Triclinic Al3GaTe6 from first principles

This crystal was built from Al2Te3 (Imm2; itself a constructed crystal) by replacing 25% of the Al by Ga in an ordered pattern.

Structure relaxed by PBEsol in our DFT code. Also run on that structure: G0W0@HSE06 (VASP). Relaxed separately: the machine-learned potential SevenNet-0.

Computing times, on virtual CPUs of a shared AMD EPYC server
Method | k-points | One run
PBEsol (our DFT code) | 4×4×4 | 98 s on 1 CPU
r2SCAN (our DFT code) | 4×4×4 | 76 s on 1 CPU
LMBJ (VASP) | 4×4×4 | not given
TPSSh (VASP) | 2×2×2 | not given
HSE06 (VASP) | 2×2×2 | not given
G0W0@HSE06 (VASP) | 2×2×2 | not given
evGW0@r2SCAN (VASP) | 2×2×2 | not given
SevenNet-0 | n/a | under 1 s on 1 CPU
One run is the wall time to compute the 10-atom cell from scratch, at fixed geometry with those k-points, plus any analysis of its bands, orbitals and charges, which differs between methods.

The G0W0@HSE06 k-mesh misses a band edge, which was reached by a step of 0.09 eV along the PBEsol bands. Spin-orbit coupling is left out of the properties listed below, though the crystal holds Te.

Property | Method and value
Band gap (eV) | PBEsol gives 0.42, G0W0@HSE06 gives 1.51
Formation energy (eV/atom) | PBEsol gives −0.342, SevenNet-0 gives −0.438
Volume per atom (Å³) | PBEsol gives 31.10, SevenNet-0 gives 32.91
Bulk modulus (GPa) | PBEsol gives 27, SevenNet-0 gives 21

In PBEsol the gap is indirect; the valence edge is mainly Te p; the conduction edge is mainly Te p and Ga s. The self-consistent evGW0@r2SCAN in the program VASP gives a band gap of 1.53 eV.

At 0 K, PBEsol finds no imaginary vibration at the zone centre.

data_Al3GaTe6
_symmetry_space_group_name_H-M 'P1'
_symmetry_Int_Tables_number 1
_cell_length_a 7.232
_cell_length_b 7.232
_cell_length_c 7.298
_cell_angle_alpha 100.31
_cell_angle_beta 100.29
_cell_angle_gamma 119.38
loop_
_atom_site_label
_atom_site_fract_x
_atom_site_fract_y
_atom_site_fract_z
Ga1 0.3374 0.6585 0.5009
Al1 0.8396 0.1614 0.0002
Al2 0.1594 0.8381 0.0007
Al3 0.6601 0.3384 0.5012
Te1 0.8676 0.8687 0.1323
Te2 0.3672 0.3667 0.634
Te3 0.0438 0.7345 0.6107
Te4 0.5443 0.2336 0.1109
Te5 0.235 0.5447 0.1103
Te6 0.7339 0.0438 0.6105